Relaxed surfaces of ScPd2Sn2 (Pmmn)

Miller indices refer to the conventional cell with roughly a = 4.6 Å, b = 4.7 Å, c = 9.5 Å. A slab's termination, or an adsorbate's site, needn't be the most stable one. Unless it was free, the lattice is the bulk crystal's, which may come from another functional.

A (101) slab with OH added as an adsorbate (1 H, 1 O, 16 Pd, 8 Sc and 16 Sn atoms), relaxed in RPBE with the first 22 atoms held:
42
Lattice="9.5287 0 0 0 10.6748 0 0 0 22.6033" pbc="T T F"
Sn 1.191 6.688 6.272
Sn 5.955 6.688 6.272
Sn 3.573 2.623 6.952
Sn 8.338 2.623 6.952
Pd 3.573 8.008 6.992
Pd 8.338 8.008 6.992
Pd 1.191 4.198 7.582
Pd 5.955 4.198 7.582
Sc 1.191 9.506 7.688
Sc 5.955 9.506 7.688
Sc 3.573 5.577 8.14
Sc 8.338 5.577 8.14
Pd 3.573 0.245 8.321
Pd 8.338 0.245 8.321
Sn 1.191 1.74 8.921
Sn 5.955 1.74 8.921
Pd 1.191 7.151 9.117
Pd 5.955 7.151 9.117
Sn 3.573 8.547 9.735
Sn 8.338 8.547 9.735
Sn 1.191 4.607 10.368
Sn 5.955 4.607 10.368
Pd 3.573 6.018 10.987
Pd 8.337 6.019 11.04
Sn 8.336 0.846 11.143
Sn 3.572 0.769 11.165
Pd 1.217 2.246 11.777
Pd 5.926 2.246 11.777
Sc 1.194 7.626 11.928
Sc 5.952 7.626 11.928
Sc 3.572 3.668 12.406
Pd 3.573 8.991 12.511
Pd 8.337 9.037 12.473
Sc 8.336 3.431 13.084
Pd 1.161 5.207 13.055
Pd 5.984 5.209 13.055
Sn 1.18 10.543 13.128
Sn 5.964 10.543 13.129
Sn 3.573 6.498 13.811
Sn 8.337 6.587 13.805
O 8.334 2.831 14.842
H 8.341 2.765 15.802

A (101) slab (16 Pd, 8 Sc and 16 Sn atoms), relaxed in RPBE with the first 22 atoms held:
40
Lattice="9.5287 0 0 0 10.6748 0 0 0 22.6033" pbc="T T F"
Sn 1.191 6.688 6.272
Sn 5.955 6.688 6.272
Sn 3.573 2.623 6.952
Sn 8.338 2.623 6.952
Pd 3.573 8.008 6.992
Pd 8.338 8.008 6.992
Pd 1.191 4.198 7.582
Pd 5.955 4.198 7.582
Sc 1.191 9.506 7.688
Sc 5.955 9.506 7.688
Sc 3.573 5.577 8.14
Sc 8.338 5.577 8.14
Pd 3.573 0.245 8.321
Pd 8.338 0.245 8.321
Sn 1.191 1.74 8.921
Sn 5.955 1.74 8.921
Pd 1.191 7.151 9.117
Pd 5.955 7.151 9.117
Sn 3.573 8.547 9.735
Sn 8.338 8.547 9.735
Sn 1.191 4.607 10.368
Sn 5.955 4.607 10.368
Pd 3.573 6.012 11.007
Pd 8.337 6.005 11.001
Sn 3.572 0.759 11.179
Sn 8.336 0.755 11.182
Pd 1.191 2.24 11.796
Pd 5.952 2.24 11.795
Sc 1.191 7.601 11.952
Sc 5.955 7.601 11.952
Sc 3.572 3.648 12.432
Sc 8.336 3.646 12.424
Pd 3.573 8.971 12.514
Pd 8.337 8.965 12.516
Pd 1.197 5.163 13.095
Pd 5.949 5.164 13.095
Sn 1.19 10.524 13.148
Sn 5.954 10.524 13.148
Sn 3.573 6.491 13.839
Sn 8.337 6.48 13.836

A (010) slab with H added as an adsorbate (1 H, 16 Pd, 8 Sc and 16 Sn atoms), relaxed in RPBE with the first 20 atoms held:
41
Lattice="9.3532 0 0 0 9.5959 0 0 0 22.0465" pbc="T T F"
Sn 3.507 4.702 6.114
Sn 8.184 4.702 6.114
Sn 3.507 1.468 6.152
Sn 8.184 1.468 6.152
Pd 1.169 2.975 6.238
Pd 5.846 2.975 6.238
Sc 3.507 7.858 6.386
Sc 8.184 7.858 6.386
Pd 1.169 9.478 6.392
Pd 5.846 9.478 6.392
Sn 1.169 4.745 8.415
Sn 5.846 4.745 8.415
Sc 1.169 1.639 8.541
Sc 5.846 1.639 8.541
Pd 3.507 0.045 8.628
Pd 8.184 0.045 8.628
Pd 3.507 6.317 8.637
Pd 8.184 6.317 8.637
Sn 1.169 7.905 8.622
Sn 5.846 7.905 8.622
Sn 3.507 1.669 10.843
Pd 1.183 3.267 10.921
Pd 5.832 3.267 10.921
Pd 1.209 9.577 10.936
Pd 5.806 9.577 10.936
Sn 8.184 1.697 10.958
Sc 3.507 7.942 10.986
Sc 8.184 7.979 11.012
Sn 3.507 4.846 11.132
Sn 8.184 4.855 11.111
Pd 3.507 0.137 13.224
Pd 8.184 0.146 13.183
Sc 1.228 1.773 13.218
Sc 5.787 1.773 13.218
Pd 3.507 6.646 13.301
Pd 8.184 6.631 13.295
Sn 1.166 4.916 13.413
Sn 5.848 4.916 13.413
Sn 1.163 8.139 13.382
Sn 5.852 8.139 13.382
H 3.507 1.635 14.093

A (010) slab with OH added as an adsorbate (1 H, 1 O, 16 Pd, 8 Sc and 16 Sn atoms), relaxed in RPBE with the first 20 atoms held:
42
Lattice="9.3532 0 0 0 9.5959 0 0 0 22.0465" pbc="T T F"
Sn 3.507 4.702 6.114
Sn 8.184 4.702 6.114
Sn 3.507 1.468 6.152
Sn 8.184 1.468 6.152
Pd 1.169 2.975 6.238
Pd 5.846 2.975 6.238
Sc 3.507 7.858 6.386
Sc 8.184 7.858 6.386
Pd 1.169 9.478 6.392
Pd 5.846 9.478 6.392
Sn 1.169 4.745 8.415
Sn 5.846 4.745 8.415
Sc 1.169 1.639 8.541
Sc 5.846 1.639 8.541
Pd 3.507 0.045 8.628
Pd 8.184 0.045 8.628
Pd 3.507 6.317 8.637
Pd 8.184 6.317 8.637
Sn 1.169 7.905 8.622
Sn 5.846 7.905 8.622
Sn 3.507 1.657 10.806
Pd 1.189 3.258 10.939
Pd 5.826 3.258 10.939
Sc 3.507 7.9 10.929
Pd 1.131 0.009 10.974
Pd 5.882 0.008 10.974
Sn 8.184 1.707 11.019
Sc 8.184 7.989 11.016
Sn 3.507 4.834 11.131
Sn 8.184 4.851 11.085
Pd 3.508 9.467 13
Pd 8.184 0.085 13.175
Sc 1.696 1.915 13.331
Sc 5.319 1.915 13.332
Pd 3.507 6.592 13.29
Pd 8.184 6.597 13.306
Sn 1.128 4.946 13.386
Sn 5.887 4.946 13.385
Sn 1.13 8.139 13.383
Sn 5.885 8.139 13.384
O 3.508 2.394 14.372
H 3.508 3.219 14.894

A (010) slab with OH added as an adsorbate (1 H, 1 O, 16 Pd, 8 Sc and 16 Sn atoms), relaxed in RPBE with the first 20 atoms held:
42
Lattice="9.3532 0 0 0 9.5959 0 0 0 22.0465" pbc="T T F"
Sn 3.507 4.702 6.114
Sn 8.184 4.702 6.114
Sn 3.507 1.468 6.152
Sn 8.184 1.468 6.152
Pd 1.169 2.975 6.238
Pd 5.846 2.975 6.238
Sc 3.507 7.858 6.386
Sc 8.184 7.858 6.386
Pd 1.169 9.478 6.392
Pd 5.846 9.478 6.392
Sn 1.169 4.745 8.415
Sn 5.846 4.745 8.415
Sc 1.169 1.639 8.541
Sc 5.846 1.639 8.541
Pd 3.507 0.045 8.628
Pd 8.184 0.045 8.628
Pd 3.507 6.317 8.637
Pd 8.184 6.317 8.637
Sn 1.169 7.905 8.622
Sn 5.846 7.905 8.622
Pd 5.846 3.239 10.907
Pd 1.169 3.275 10.914
Pd 1.169 9.558 10.925
Pd 5.846 9.575 10.903
Sn 3.473 1.688 10.953
Sn 8.218 1.688 10.953
Sc 3.523 7.948 10.989
Sc 8.168 7.948 10.989
Sn 3.523 4.838 11.1
Sn 8.169 4.838 11.1
Pd 3.518 0.046 13.127
Pd 8.174 0.046 13.127
Sc 5.846 1.712 13.151
Pd 3.527 6.594 13.287
Pd 8.164 6.594 13.287
Sn 1.169 8.053 13.294
Sn 1.169 4.908 13.36
Sn 5.846 4.856 13.412
Sn 5.846 8.102 13.382
Sc 1.169 1.731 13.503
O 1.169 1.843 15.367
H 1.169 2.144 16.282

A (101) slab with H added as an adsorbate (1 H, 24 Pd, 12 Sc and 24 Sn atoms), relaxed in RPBE with the first 30 atoms held:
61
Lattice="9.5287 0 0 0 10.6748 0 0 0 26.8072" pbc="T T F"
Sn 1.191 6.641 6.322
Sn 5.955 6.641 6.322
Sn 3.573 2.615 6.949
Sn 8.338 2.615 6.949
Pd 3.573 7.983 6.992
Pd 8.338 7.983 6.992
Pd 1.191 4.173 7.631
Pd 5.955 4.173 7.631
Sc 1.191 9.48 7.623
Sc 5.955 9.48 7.623
Pd 3.573 0.198 8.244
Pd 8.338 0.198 8.244
Sc 3.573 5.552 8.199
Sc 8.338 5.552 8.199
Sn 1.191 1.7 8.922
Sn 5.955 1.7 8.922
Pd 1.191 7.145 9.164
Pd 5.955 7.145 9.164
Sn 3.573 8.533 9.722
Sn 8.338 8.533 9.722
Sn 1.191 4.61 10.392
Sn 5.955 4.61 10.392
Pd 3.573 6.019 11.039
Pd 8.338 6.019 11.039
Sn 3.573 0.705 11.078
Sn 8.338 0.705 11.078
Pd 1.191 2.177 11.756
Pd 5.955 2.177 11.756
Sc 1.191 7.542 11.921
Sc 5.955 7.542 11.921
Sc 3.578 3.559 12.382
Sc 8.331 3.559 12.381
Pd 3.567 8.93 12.566
Pd 8.34 8.932 12.565
Pd 1.19 5.085 13.245
Sn 5.953 10.401 13.229
Pd 5.96 5.069 13.292
Sn 1.19 10.391 13.284
Sn 3.575 6.487 13.913
Sn 8.339 6.492 13.912
Sn 1.18 2.57 14.56
Sn 5.945 2.568 14.606
Pd 3.539 3.944 15.142
Pd 8.348 3.954 15.133
Sn 3.564 9.422 15.392
Sn 8.322 9.413 15.395
Pd 5.944 0.235 16.089
Sc 1.187 5.52 16.078
Sc 5.953 5.529 16.127
Pd 1.188 0.231 16.177
Sc 3.603 1.638 16.713
Sc 8.302 1.638 16.709
Pd 3.565 6.926 16.661
Pd 8.335 6.921 16.667
Pd 1.217 3.043 17.338
Sn 1.188 8.382 17.296
Sn 5.947 8.474 17.339
Pd 5.95 3.123 17.365
H 0.829 1.245 17.623
Sn 3.543 4.469 17.984
Sn 8.358 4.459 17.979

A (101) slab with H added as an adsorbate (1 H, 24 Pd, 12 Sc and 24 Sn atoms), relaxed in RPBE with the first 30 atoms held:
61
Lattice="9.5287 0 0 0 10.6748 0 0 0 26.8072" pbc="T T F"
Sn 1.191 6.641 6.322
Sn 5.955 6.641 6.322
Sn 3.573 2.615 6.949
Sn 8.338 2.615 6.949
Pd 3.573 7.983 6.992
Pd 8.338 7.983 6.992
Pd 1.191 4.173 7.631
Pd 5.955 4.173 7.631
Sc 1.191 9.48 7.623
Sc 5.955 9.48 7.623
Pd 3.573 0.198 8.244
Pd 8.338 0.198 8.244
Sc 3.573 5.552 8.199
Sc 8.338 5.552 8.199
Sn 1.191 1.7 8.922
Sn 5.955 1.7 8.922
Pd 1.191 7.145 9.164
Pd 5.955 7.145 9.164
Sn 3.573 8.533 9.722
Sn 8.338 8.533 9.722
Sn 1.191 4.61 10.392
Sn 5.955 4.61 10.392
Pd 3.573 6.019 11.039
Pd 8.338 6.019 11.039
Sn 3.573 0.705 11.078
Sn 8.338 0.705 11.078
Pd 1.191 2.177 11.756
Pd 5.955 2.177 11.756
Sc 1.191 7.542 11.921
Sc 5.955 7.542 11.921
Sc 3.568 3.564 12.395
Sc 8.34 3.563 12.387
Pd 3.569 8.929 12.554
Pd 8.342 8.928 12.556
Sn 1.19 10.403 13.25
Sn 5.955 10.397 13.225
Pd 1.193 5.08 13.292
Pd 5.952 5.083 13.264
Sn 3.565 6.492 13.911
Sn 8.346 6.493 13.91
Sn 1.185 2.577 14.593
Sn 5.95 2.574 14.576
Pd 3.567 3.974 15.174
Pd 8.335 3.972 15.152
Sn 3.562 9.398 15.385
Sn 8.336 9.395 15.39
Pd 5.945 0.232 16.068
Pd 1.185 0.278 16.132
Sc 1.188 5.519 16.139
Sc 5.954 5.553 16.067
Sc 3.581 1.615 16.668
Sc 8.314 1.618 16.669
Pd 3.576 6.916 16.671
Pd 8.33 6.909 16.674
Pd 5.947 3.062 17.311
Sn 1.187 8.481 17.325
Sn 5.951 8.482 17.337
Pd 1.185 3.042 17.395
Sn 3.666 4.481 18.038
Sn 8.251 4.455 18.011
H 1.324 4.442 18.272

A (001) slab with H added as an adsorbate (1 H, 8 Pd, 4 Sc and 8 Sn atoms), relaxed in RPBE with the first 12 atoms held:
21
Lattice="4.6766 4.7644 0 -4.6766 4.7644 0 0 0 22.996" pbc="T T F"
Sn -1.169 3.573 6.134
Sn 3.507 3.573 6.134
Sc 1.169 1.191 6.236
Sc 1.169 5.955 6.236
Pd -1.169 1.191 7.747
Pd -1.169 5.955 7.747
Pd -3.507 3.573 7.879
Pd 1.169 3.573 7.879
Sn 1.169 1.191 9.457
Sc -1.169 3.573 9.524
Sc 3.507 3.573 9.524
Sn 1.169 5.955 9.457
Pd -1.157 1.192 11.069
Pd -1.157 5.954 11.069
Sn -1.012 8.338 12.603
Sn -1.047 3.573 12.688
Sn -3.453 5.947 12.705
Sn 1.224 5.964 12.705
Pd -3.386 3.573 14.009
Pd 1.348 3.573 14.002
H 3 3.573 14.501

A (001) slab with H added as an adsorbate (1 H, 8 Pd, 4 Sc and 8 Sn atoms), relaxed in RPBE with the first 8 atoms held:
21
Lattice="4.6766 4.7644 0 -4.6766 4.7644 0 0 0 22.996" pbc="T T F"
Pd -3.507 3.573 6.521
Pd 1.169 3.573 6.521
Sn 1.169 1.191 7.806
Sn -1.169 3.573 7.841
Sn 3.507 3.573 7.841
Sn 1.169 5.955 7.806
Pd -1.169 1.191 9.472
Pd -1.169 5.955 9.472
Sn 1.17 1.194 11.042
Sc -1.165 3.573 11.003
Sc 3.5 3.573 11.003
Sn 1.17 5.961 11.035
Pd 1.169 3.582 12.553
Pd 1.162 8.336 12.631
Pd -1.163 1.186 12.831
Pd -1.163 5.937 12.829
Sc -3.505 5.902 14.294
Sc 1.172 5.994 14.29
H -3.45 3.565 14.381
Sn -0.993 3.564 14.423
Sn 3.338 3.562 14.41

A (001) slab with H added as an adsorbate (1 H, 8 Pd, 4 Sc and 8 Sn atoms), relaxed in RPBE with the first 12 atoms held:
21
Lattice="4.6766 4.7644 0 -4.6766 4.7644 0 0 0 22.996" pbc="T T F"
Sn -1.169 3.573 6.134
Sn 3.507 3.573 6.134
Sc 1.169 1.191 6.236
Sc 1.169 5.955 6.236
Pd -1.169 1.191 7.747
Pd -1.169 5.955 7.747
Pd -3.507 3.573 7.879
Pd 1.169 3.573 7.879
Sn 1.169 1.191 9.457
Sc -1.169 3.573 9.524
Sc 3.507 3.573 9.524
Sn 1.169 5.955 9.457
Pd -1.169 1.225 11.074
Pd -1.169 5.925 11.074
Sn 3.507 3.575 12.508
Sn 1.169 1.194 12.702
Sn 1.169 5.959 12.702
Sn -1.169 3.576 12.793
Pd 1.313 3.577 14.024
Pd 1.025 8.341 14.024
H 3.507 3.578 14.422
